Relaxed point defects in NaY7Ag2Si6As4 (R3m)

Each is one defect in a periodic cell, named by the atoms that it adds and removes. Nearby atoms may have rearranged, and its site needn't be the most stable one. Unless it was free, the lattice is the bulk crystal's, which may come from another functional.

One Y vacancy (Ag8As16Na4Si24Y27), relaxed in r2SCAN:
79
Lattice="-8.1997 -4.7341 7.5935 0 9.4683 7.5935 -8.1997 4.7341 -7.5935" pbc="T T T"
Na -8.154 4.766 -5.378
As -6.087 5.891 -3.724
Y -8.143 7.092 -2.263
Y -6.167 3.545 -2.185
Y -10.231 3.566 -2.187
Si -14.41 1.147 -0.118
Si -10.219 1.166 -0.118
Si -6.194 1.164 -0.134
Si -2 1.152 -0.141
Ag -8.199 4.743 -0.085
Si -12.298 4.805 -0.118
Si -4.094 4.778 -0.104
Si -10.288 8.264 -0.136
Si -6.099 8.256 -0.14
Si -8.201 11.879 -0.136
Ag -12.319 2.378 0.007
Ag -8.191 9.463 0.026
Ag -4.089 2.363 0.055
Si -10.288 5.945 0.094
Si -8.207 2.329 0.151
Si -6.103 5.937 0.165
Y -12.343 0.041 2.212
Na -8.204 0.002 2.208
Y -4.104 0.024 2.192
Y -6.13 3.536 2.189
Y -2.05 3.55 2.206
Y -10.307 3.568 2.212
Na -12.304 7.046 2.216
Y -8.194 7.126 2.184
Na -4.101 7.102 2.219
Y -10.23 10.64 2.18
Y -6.169 10.635 2.184
As -4.103 -2.365 3.795
As -10.283 1.202 3.81
As -6.119 1.198 3.817
As -2.072 1.201 3.807
As -8.19 4.736 3.775
As -4.108 4.697 3.824
As -10.214 8.312 3.815
As -6.192 8.309 3.828
As -8.206 11.791 3.815
As -12.245 4.693 3.869
Y -14.313 5.873 5.331
Y -10.228 -1.173 5.4
Y -6.176 -1.168 5.423
Y -8.198 2.343 5.4
Y -10.254 5.936 5.408
Y -6.134 5.936 5.402
Y -2.071 5.93 5.396
Y -12.304 9.444 5.407
Y -4.108 9.446 5.402
Y -12.298 2.366 5.464
Y -4.09 2.369 5.481
Y -8.216 9.477 5.498
Si -10.285 3.523 7.49
Si -6.098 3.523 7.452
Ag -12.308 7.096 7.509
Si -8.204 7.149 7.459
Ag -4.1 7.101 7.506
Ag -8.186 -0.008 7.565
Ag -8.191 4.727 7.648
Si -8.203 -2.425 7.668
Si -10.283 1.203 7.709
Si -6.102 1.215 7.668
Si -4.102 4.687 7.734
Si -14.393 8.305 7.688
Si -10.22 8.31 7.745
Si -6.19 8.308 7.738
Si -2.01 8.31 7.734
Si -12.293 4.683 7.759
Y -8.199 2.368 9.799
Y -10.227 5.907 9.782
Y -6.173 5.909 9.785
As -8.214 0.008 11.357
As -10.221 3.576 11.418
As -6.176 3.561 11.401
As -12.297 7.092 11.369
As -8.197 7.068 11.411
Y -8.196 4.725 13.075
